Relaxed structures: Pm-3m LaSn3(110) on P213 ZrOS(110)

3 cells of LaSn3(110) on 2 of ZrOS(110), with [1-11] along [1-10]; the film is strained by −2.5% and −2.5% in the plane and +2.8% along its normal. The learned potential PET-MAD placed the film on the substrate, for up to three pairs of terminations. DFT then relaxed up to 6 Å on each side of the interface, with the rest of the substrate held and the rest of the film rigid, and the same atoms of each slab alone.

The interface (12 La, 40 O, 40 S, 36 Sn and 40 Zr atoms), relaxed in r2SCAN+rVV10:
168
Lattice="0 8.0724 0 -11.416 0 0 0 0 48" pbc="T T F"
S -6.292 6.307 7.295
S -0.584 6.307 7.295
S -11.142 2.587 7.788
S -5.434 2.587 7.788
O -9.07 5.165 8.066
O -3.362 5.165 8.066
Zr -6.689 0.52 8.314
Zr -0.981 0.52 8.314
O -8.203 1.991 8.606
O -2.495 1.991 8.606
Zr -7.566 4.045 8.626
Zr -1.858 4.045 8.626
Zr -10.346 5.971 9.338
Zr -4.638 5.971 9.338
O -10.777 8.054 9.335
O -5.069 8.054 9.335
Zr -9.594 1.511 10.041
Zr -3.886 1.511 10.041
O -6.249 4.804 10.003
O -0.541 4.804 10.003
S -8.102 7.425 10.092
S -2.394 7.425 10.092
S -9.03 4.021 10.735
S -3.322 4.021 10.735
S -6.206 2.026 11.342
S -0.498 2.026 11.342
Zr -6.712 4.633 12.049
Zr -1.004 4.633 12.049
O -9.108 1.268 12.056
O -3.4 1.268 12.056
S -10.937 6.715 12.052
S -5.229 6.715 12.052
Zr -7.54 0 12.625
Zr -1.832 0 12.625
O -8.022 6.054 12.817
O -2.314 6.054 12.817
O -10.876 4.036 13.307
O -5.168 4.036 13.307
Zr -10.394 2.018 13.499
Zr -4.686 2.018 13.499
O -6.248 0.764 14.071
O -0.54 0.764 14.071
S -8.089 3.367 14.071
S -2.381 3.367 14.071
Zr -9.584 5.482 14.071
Zr -3.876 5.482 14.071
S -9.035 0 14.74
S -3.327 0 14.74
S -6.181 6.054 15.42
S -0.473 6.054 15.42
Zr -6.73 0.572 16.089
Zr -1.022 0.572 16.089
S -10.943 2.687 16.089
S -5.235 2.687 16.089
O -9.102 5.291 16.089
O -3.394 5.291 16.089
Zr -7.54 4.036 16.662
Zr -1.832 4.036 16.662
O -8.022 2.018 16.853
O -2.314 2.018 16.853
O -10.876 0 17.343
O -5.168 0 17.343
Zr -10.394 6.054 17.535
Zr -4.686 6.054 17.535
Zr -9.584 1.446 18.107
Zr -3.876 1.446 18.107
O -6.248 4.8 18.107
O -0.54 4.8 18.107
S -8.089 7.404 18.107
S -2.381 7.404 18.107
S -9.035 4.036 18.776
S -3.327 4.036 18.776
S -6.181 2.018 19.457
S -0.473 2.018 19.457
O -9.102 1.254 20.125
O -3.394 1.254 20.125
Zr -6.73 4.609 20.125
Zr -1.022 4.609 20.125
S -10.943 6.723 20.125
S -5.235 6.723 20.125
Zr -7.54 0 20.698
Zr -1.832 0 20.698
O -8.022 6.054 20.889
O -2.314 6.054 20.889
O -10.876 4.036 21.38
O -5.168 4.036 21.38
Zr -10.384 2.029 21.568
Zr -4.708 2.016 21.552
O -6.268 0.727 22.142
O -0.538 0.777 22.126
S -8.078 3.339 22.128
S -2.382 3.389 22.146
Zr -9.577 5.46 22.089
Zr -3.858 5.452 22.213
S -9.08 8.063 22.84
S -3.344 8.07 22.886
S -0.499 6.061 23.409
S -6.178 6.031 23.503
S -5.303 2.676 24.04
O -9.085 5.255 24.059
Zr -6.824 0.515 24.159
Zr -0.911 0.532 24.158
S -10.841 2.674 24.193
O -3.4 5.229 24.311
O -2.133 2.052 24.746
Zr -7.519 4.077 24.768
Zr -1.7 4.099 24.846
O -7.907 2.021 25.066
Zr -10.363 6.039 25.445
O -5.362 8.031 25.507
Zr -3.818 1.368 25.59
O -10.969 8.061 25.604
Zr -4.715 6.05 25.688
O -0.487 4.948 26.134
Zr -9.556 1.447 26.215
O -6.133 4.678 26.169
S -8.233 7.317 26.322
S -2.453 7.474 26.301
S -9.022 4.149 26.877
S -3.45 3.331 27.032
La -6.268 3.783 28.39
Sn -11.212 2.935 28.576
La -2.397 1.022 28.862
Sn -8.393 1.164 28.949
Sn -4.385 6.388 28.882
La -9.902 6.193 28.979
Sn -5.346 0.953 30.291
Sn -1.544 6.234 30.352
Sn -7.075 6.305 30.442
Sn -3.466 3.693 30.488
Sn -8.988 3.567 30.6
Sn -11.046 0.777 30.652
Sn -2.472 0.892 32.196
Sn -6.182 3.593 32.158
La -0.566 3.612 32.187
La -8.091 0.865 32.282
Sn -10.053 6.259 32.278
La -4.359 6.325 32.316
Sn -10.996 0.907 33.905
Sn -5.288 0.907 33.905
Sn -9.093 3.598 33.905
Sn -3.385 3.598 33.905
Sn -7.191 6.289 33.905
Sn -1.483 6.289 33.905
Sn -8.142 0.907 35.643
La -2.434 0.907 35.643
La -6.239 3.598 35.643
Sn -0.531 3.598 35.643
La -10.045 6.289 35.643
Sn -4.337 6.289 35.643
Sn -10.982 0.925 37.3
Sn -5.298 0.894 37.301
Sn -9.104 3.584 37.301
Sn -3.372 3.616 37.3
Sn -7.177 6.307 37.3
Sn -1.493 6.275 37.301
La -8.148 0.908 38.978
La -0.537 3.599 38.978
La -4.342 6.289 38.978
Sn -2.436 0.905 39.155
Sn -6.242 3.596 39.155
Sn -10.047 6.287 39.155
Sn -11.121 0.739 40.634
Sn -5.168 1.082 40.618
Sn -3.51 3.43 40.634
Sn -8.973 3.773 40.618
Sn -7.316 6.121 40.634
Sn -1.362 6.463 40.618

The strained slab of Pm-3m LaSn3(110) alone (12 La and 36 Sn atoms), relaxed in r2SCAN+rVV10:
48
Lattice="0 8.0724 0 -11.416 0 0 0 0 25.6" pbc="T T F"
Sn -8.328 0.75 6.822
Sn -0.717 3.441 6.822
Sn -4.522 6.131 6.822
La -2.62 0.752 7.117
La -6.425 3.442 7.117
La -10.231 6.133 7.117
Sn -5.549 0.637 8.469
Sn -11.116 0.85 8.498
Sn -9.354 3.328 8.469
Sn -3.505 3.54 8.498
Sn -1.743 6.019 8.469
Sn -7.311 6.231 8.498
La -8.319 0.764 10.386
Sn -2.613 0.762 10.378
Sn -6.418 3.453 10.378
La -0.708 3.455 10.386
Sn -10.223 6.143 10.378
La -4.513 6.146 10.386
Sn -11.172 0.764 12.029
Sn -5.464 0.764 12.029
Sn -9.269 3.455 12.029
Sn -3.561 3.455 12.029
Sn -7.366 6.146 12.029
Sn -1.658 6.146 12.029
Sn -8.318 0.764 13.767
La -2.61 0.764 13.767
La -6.415 3.455 13.767
Sn -0.707 3.455 13.767
La -10.22 6.146 13.767
Sn -4.512 6.146 13.767
Sn -11.158 0.782 15.424
Sn -5.474 0.751 15.425
Sn -9.279 3.441 15.425
Sn -3.547 3.473 15.424
Sn -1.668 6.132 15.425
Sn -7.353 6.164 15.424
La -8.323 0.765 17.102
La -0.713 3.456 17.102
La -4.518 6.146 17.102
Sn -2.612 0.762 17.279
Sn -6.417 3.453 17.279
Sn -10.223 6.144 17.279
Sn -5.343 0.939 18.743
Sn -9.149 3.63 18.743
Sn -1.538 6.32 18.743
Sn -11.297 0.596 18.758
Sn -3.686 3.287 18.758
Sn -7.492 5.978 18.758

The interface (12 La, 40 O, 40 S, 36 Sn and 40 Zr atoms), relaxed in r2SCAN+rVV10:
168
Lattice="0 8.0724 0 -11.416 0 0 0 0 48" pbc="T T F"
S -6.292 6.307 6.971
S -0.584 6.307 6.971
S -11.142 2.587 7.465
S -5.434 2.587 7.465
O -9.07 5.165 7.743
O -3.362 5.165 7.743
Zr -6.689 0.52 7.99
Zr -0.981 0.52 7.99
O -8.203 1.991 8.283
O -2.495 1.991 8.283
Zr -7.566 4.045 8.302
Zr -1.858 4.045 8.302
Zr -10.346 5.971 9.014
Zr -4.638 5.971 9.014
O -10.777 8.054 9.012
O -5.069 8.054 9.012
Zr -9.594 1.511 9.717
Zr -3.886 1.511 9.717
O -6.249 4.804 9.68
O -0.541 4.804 9.68
S -8.102 7.425 9.769
S -2.394 7.425 9.769
S -9.03 4.021 10.412
S -3.322 4.021 10.412
S -6.206 2.026 11.019
S -0.498 2.026 11.019
O -9.108 1.268 11.733
O -3.4 1.268 11.733
Zr -6.712 4.633 11.726
Zr -1.004 4.633 11.726
S -10.937 6.715 11.729
S -5.229 6.715 11.729
Zr -7.54 0 12.302
Zr -1.832 0 12.302
O -8.022 6.054 12.493
O -2.314 6.054 12.493
O -10.876 4.036 12.984
O -5.168 4.036 12.984
Zr -10.394 2.018 13.175
Zr -4.686 2.018 13.175
O -6.248 0.764 13.748
O -0.54 0.764 13.748
S -8.089 3.367 13.748
S -2.381 3.367 13.748
Zr -9.584 5.482 13.748
Zr -3.876 5.482 13.748
S -9.035 0 14.416
S -3.327 0 14.416
S -6.181 6.054 15.097
S -0.473 6.054 15.097
Zr -6.73 0.572 15.766
Zr -1.022 0.572 15.766
S -10.943 2.687 15.766
S -5.235 2.687 15.766
O -9.102 5.291 15.766
O -3.394 5.291 15.766
Zr -7.54 4.036 16.338
Zr -1.832 4.036 16.338
O -8.022 2.018 16.53
O -2.314 2.018 16.53
O -10.876 0 17.02
O -5.168 0 17.02
Zr -10.394 6.054 17.212
Zr -4.686 6.054 17.212
Zr -9.584 1.446 17.784
Zr -3.876 1.446 17.784
O -6.248 4.8 17.784
O -0.54 4.8 17.784
S -8.089 7.404 17.784
S -2.381 7.404 17.784
S -9.035 4.036 18.453
S -3.327 4.036 18.453
S -6.181 2.018 19.133
S -0.473 2.018 19.133
O -9.102 1.254 19.802
O -3.394 1.254 19.802
Zr -6.73 4.609 19.802
Zr -1.022 4.609 19.802
S -10.943 6.723 19.802
S -5.235 6.723 19.802
Zr -7.54 0 20.374
Zr -1.832 0 20.374
O -8.022 6.054 20.566
O -2.314 6.054 20.566
O -10.876 4.036 21.056
O -5.168 4.036 21.056
Zr -10.389 2.033 21.237
Zr -4.685 2.024 21.238
O -6.264 0.785 21.811
O -0.542 0.785 21.803
S -8.092 3.376 21.837
S -2.376 3.376 21.841
Zr -9.582 5.481 21.819
Zr -3.873 5.473 21.843
S -9.063 0.02 22.498
S -3.345 0.006 22.494
S -6.195 6.092 23.118
S -0.485 6.078 23.141
Zr -6.807 0.605 23.804
Zr -1.042 0.595 23.809
S -10.938 2.739 23.847
S -5.244 2.685 23.821
O -9.094 5.371 23.84
O -3.439 5.22 23.893
Zr -1.809 4.096 24.473
Zr -7.498 4.151 24.459
O -2.239 2.074 24.635
O -7.981 2.082 24.678
O -5.318 0.017 25.057
O -10.923 0.094 25.095
Zr -10.398 6.147 25.233
Zr -4.759 6.058 25.292
Zr -3.892 1.374 25.65
Zr -9.583 1.551 25.81
O -6.234 4.851 25.788
S -2.423 7.433 25.772
O -0.561 4.921 25.868
S -8.221 7.496 26.101
S -9.201 4.125 26.531
S -3.393 3.807 26.755
Sn -7.407 2.81 27.977
Sn -4.951 7.676 28.017
Sn -11.368 7.96 28.018
La -1.034 4.872 28.133
Sn -10.346 2.444 29.224
La -8.144 7.916 29.19
Sn -6.319 5.231 29.319
La -4.409 2.54 29.382
Sn -2.429 7.856 29.51
Sn -3.281 5.33 30.857
Sn -1.527 2.679 31.039
Sn -11.029 7.849 31.025
Sn -7.274 2.532 31.094
Sn -9.227 5.252 31.053
Sn -5.383 7.991 31.174
Sn -0.611 5.205 32.587
Sn -4.362 2.553 32.731
Sn -8.231 7.868 32.691
La -6.204 5.243 32.771
La -10.079 2.528 32.86
La -2.443 7.972 32.878
Sn -7.231 2.575 34.514
Sn -1.523 2.575 34.514
Sn -9.134 5.266 34.514
Sn -3.426 5.266 34.514
Sn -11.036 7.957 34.514
Sn -5.328 7.957 34.514
La -4.363 2.55 36.169
Sn -10.085 2.576 36.186
La -0.558 5.24 36.169
Sn -6.279 5.266 36.186
La -8.168 7.931 36.169
Sn -2.474 7.957 36.186
Sn -7.301 2.674 37.78
Sn -3.496 5.365 37.78
Sn -11.107 8.055 37.78
Sn -5.513 0.144 38.094
Sn -1.708 2.835 38.094
Sn -9.319 5.526 38.094
La -10.135 2.644 39.478
La -6.33 5.335 39.478
La -2.524 8.026 39.478
Sn -8.28 0.011 40.049
Sn -4.474 2.702 40.049
Sn -0.669 5.393 40.049
Sn -5.465 0.061 41.085
Sn -1.66 2.751 41.085
Sn -9.271 5.442 41.085

The strained slab of Pm-3m LaSn3(110) alone (12 La and 36 Sn atoms), relaxed in r2SCAN+rVV10:
48
Lattice="0 8.0724 0 -11.416 0 0 0 0 26.88" pbc="T T F"
Sn -11.233 0.228 6.868
Sn -7.428 2.919 6.869
Sn -3.623 5.609 6.869
Sn -2.623 0.165 7.74
Sn -10.233 2.856 7.741
Sn -6.428 5.547 7.74
La -8.301 0.058 8.444
La -4.496 2.749 8.444
La -0.69 5.439 8.444
Sn -11.242 0.165 9.906
Sn -7.437 2.856 9.906
Sn -3.631 5.546 9.906
Sn -5.468 0.065 10.145
Sn -1.663 2.756 10.145
Sn -9.274 5.447 10.145
Sn -8.279 0 11.703
Sn -4.474 2.691 11.703
Sn -0.669 5.382 11.704
La -10.154 2.667 11.754
La -6.349 5.357 11.754
La -2.543 8.048 11.754
Sn -11.118 0.014 13.438
Sn -5.41 0.014 13.438
Sn -7.312 2.705 13.438
Sn -1.605 2.705 13.438
Sn -9.215 5.396 13.438
Sn -3.507 5.396 13.438
Sn -2.556 0.015 15.109
Sn -10.166 2.706 15.109
La -4.444 2.679 15.093
Sn -6.361 5.396 15.109
La -0.639 5.37 15.093
La -8.25 8.061 15.093
Sn -11.188 0.113 16.704
Sn -7.383 2.804 16.704
Sn -3.578 5.495 16.704
Sn -5.595 0.274 17.017
Sn -1.79 2.965 17.017
Sn -9.4 5.656 17.017
La -2.606 0.083 18.401
La -10.216 2.774 18.401
La -6.411 5.465 18.401
Sn -8.361 0.141 18.972
Sn -4.556 2.832 18.972
Sn -0.75 5.523 18.972
Sn -5.547 0.19 20.009
Sn -1.742 2.881 20.009
Sn -9.352 5.572 20.009

The interface (12 La, 40 O, 40 S, 36 Sn and 40 Zr atoms), relaxed in r2SCAN+rVV10:
168
Lattice="0 8.0724 0 -11.416 0 0 0 0 48" pbc="T T F"
S -6.292 6.307 7.316
S -0.584 6.307 7.316
S -11.142 2.587 7.809
S -5.434 2.587 7.809
O -9.07 5.165 8.087
O -3.362 5.165 8.087
Zr -6.689 0.52 8.335
Zr -0.981 0.52 8.335
O -8.203 1.991 8.627
O -2.495 1.991 8.627
Zr -7.566 4.045 8.647
Zr -1.858 4.045 8.647
Zr -10.346 5.971 9.358
Zr -4.638 5.971 9.358
O -10.777 8.054 9.356
O -5.069 8.054 9.356
O -6.249 4.804 10.024
O -0.541 4.804 10.024
Zr -9.594 1.511 10.061
Zr -3.886 1.511 10.061
S -8.102 7.425 10.113
S -2.394 7.425 10.113
S -9.03 4.021 10.756
S -3.322 4.021 10.756
S -6.206 2.026 11.363
S -0.498 2.026 11.363
O -9.108 1.268 12.077
O -3.4 1.268 12.077
Zr -6.712 4.633 12.07
Zr -1.004 4.633 12.07
S -10.937 6.715 12.073
S -5.229 6.715 12.073
Zr -7.54 0 12.646
Zr -1.832 0 12.646
O -8.022 6.054 12.838
O -2.314 6.054 12.838
O -10.876 4.036 13.328
O -5.168 4.036 13.328
Zr -10.394 2.018 13.52
Zr -4.686 2.018 13.52
O -6.248 0.764 14.092
O -0.54 0.764 14.092
S -8.089 3.367 14.092
S -2.381 3.367 14.092
Zr -9.584 5.482 14.092
Zr -3.876 5.482 14.092
S -9.035 0 14.761
S -3.327 0 14.761
S -6.181 6.054 15.441
S -0.473 6.054 15.441
Zr -6.73 0.572 16.11
Zr -1.022 0.572 16.11
S -10.943 2.687 16.11
S -5.235 2.687 16.11
O -9.102 5.291 16.11
O -3.394 5.291 16.11
Zr -7.54 4.036 16.682
Zr -1.832 4.036 16.682
O -8.022 2.018 16.874
O -2.314 2.018 16.874
O -10.876 0 17.364
O -5.168 0 17.364
Zr -10.394 6.054 17.556
Zr -4.686 6.054 17.556
Zr -9.584 1.446 18.128
Zr -3.876 1.446 18.128
O -6.248 4.8 18.128
O -0.54 4.8 18.128
S -8.089 7.404 18.128
S -2.381 7.404 18.128
S -9.035 4.036 18.797
S -3.327 4.036 18.797
S -6.181 2.018 19.477
S -0.473 2.018 19.477
O -9.102 1.254 20.146
O -3.394 1.254 20.146
Zr -6.73 4.609 20.146
Zr -1.022 4.609 20.146
S -10.943 6.723 20.146
S -5.235 6.723 20.146
Zr -7.54 0 20.719
Zr -1.832 0 20.719
O -8.022 6.054 20.91
O -2.314 6.054 20.91
O -10.876 4.036 21.401
O -5.168 4.036 21.401
Zr -10.389 2.024 21.582
Zr -4.684 2.024 21.58
O -6.251 0.769 22.162
O -0.545 0.776 22.157
S -8.082 3.364 22.184
S -2.377 3.367 22.165
Zr -9.575 5.469 22.16
Zr -3.872 5.474 22.153
S -9.046 0.011 22.862
S -3.342 0.015 22.857
S -6.197 6.069 23.492
S -0.473 6.081 23.452
Zr -6.75 0.576 24.181
Zr -1.038 0.566 24.17
S -10.91 2.67 24.171
S -5.221 2.695 24.16
O -9.115 5.266 24.176
O -3.397 5.306 24.152
Zr -1.78 4.111 24.809
Zr -7.513 4.106 24.861
O -2.204 2.048 24.994
O -7.905 2.062 25.048
O -5.312 0.01 25.551
Zr -10.431 6.022 25.566
Zr -4.692 6.042 25.568
O -11.029 8.059 25.557
Zr -9.619 1.432 26.039
Zr -3.908 1.486 26.016
O -6.24 4.911 26.225
O -0.532 4.909 26.151
S -8.206 7.422 26.25
S -2.525 7.452 26.285
S -3.395 3.998 26.797
S -9.138 3.998 26.927
Sn -6.769 4.381 28.52
Sn -5.249 1.876 28.727
Sn -10.788 1.571 28.789
Sn -1.521 4.554 28.835
Sn -3.167 6.985 28.934
Sn -8.977 7.3 28.887
Sn -7.947 1.76 30.211
Sn -0.359 7.13 30.265
Sn -4.196 4.309 30.362
La -9.866 4.414 30.435
La -2.236 1.709 30.62
La -6.076 7.101 30.577
Sn -10.806 1.748 32.231
Sn -5.106 1.699 32.217
Sn -7.056 4.431 32.217
Sn -1.272 4.388 32.22
Sn -8.91 7.049 32.244
Sn -3.214 7.112 32.258
La -7.965 1.707 33.87
Sn -2.257 1.707 33.87
Sn -9.868 4.398 33.87
La -4.16 4.398 33.87
Sn -6.063 7.089 33.87
La -0.355 7.089 33.87
Sn -10.819 1.707 35.608
Sn -5.111 1.707 35.608
Sn -7.014 4.398 35.608
Sn -1.306 4.398 35.608
Sn -8.917 7.089 35.608
Sn -3.209 7.089 35.608
Sn -7.965 1.703 37.22
La -2.254 1.706 37.221
La -9.865 4.397 37.221
Sn -4.16 4.393 37.22
La -6.059 7.088 37.221
Sn -0.355 7.084 37.22
Sn -5.011 1.564 39.172
Sn -10.911 1.84 39.16
Sn -1.206 4.255 39.172
Sn -7.105 4.53 39.16
Sn -8.816 6.946 39.172
Sn -3.3 7.221 39.16
La -7.961 1.706 40.43
La -4.156 4.397 40.43
La -0.351 7.088 40.43
Sn -2.258 1.703 40.798
Sn -9.869 4.394 40.798
Sn -6.064 7.084 40.798

The strained slab of Pm-3m LaSn3(110) alone (12 La and 36 Sn atoms), relaxed in r2SCAN+rVV10:
48
Lattice="0 8.0724 0 -11.416 0 0 0 0 25.6" pbc="T T F"
Sn -10.611 1.601 6.859
Sn -5.186 1.901 6.851
Sn -6.805 4.292 6.858
Sn -1.382 4.589 6.851
Sn -3.002 6.981 6.858
Sn -8.99 7.282 6.851
Sn -7.896 1.75 8.289
Sn -4.093 4.439 8.29
Sn -0.287 7.13 8.289
La -2.189 1.747 8.549
La -9.799 4.44 8.548
La -5.994 7.131 8.549
Sn -5.028 1.722 10.163
Sn -10.768 1.776 10.161
Sn -1.222 4.412 10.163
Sn -6.964 4.468 10.162
Sn -8.833 7.104 10.162
Sn -3.158 7.157 10.162
La -7.9 1.751 11.838
Sn -2.192 1.751 11.838
Sn -9.802 4.442 11.838
La -4.094 4.442 11.838
Sn -5.997 7.133 11.838
La -0.289 7.133 11.838
Sn -10.754 1.751 13.577
Sn -5.046 1.751 13.577
Sn -6.948 4.442 13.577
Sn -1.24 4.442 13.577
Sn -8.851 7.133 13.577
Sn -3.143 7.133 13.577
Sn -7.899 1.747 15.188
La -2.188 1.75 15.189
La -9.799 4.441 15.189
Sn -4.094 4.437 15.188
La -5.994 7.132 15.189
Sn -0.289 7.128 15.188
Sn -4.945 1.608 17.14
Sn -10.845 1.884 17.128
Sn -1.14 4.299 17.14
Sn -7.04 4.574 17.128
Sn -8.751 6.99 17.14
Sn -3.234 7.265 17.128
La -7.896 1.75 18.398
La -4.09 4.441 18.398
La -0.285 7.132 18.398
Sn -2.193 1.747 18.767
Sn -9.803 4.438 18.767
Sn -5.998 7.128 18.767
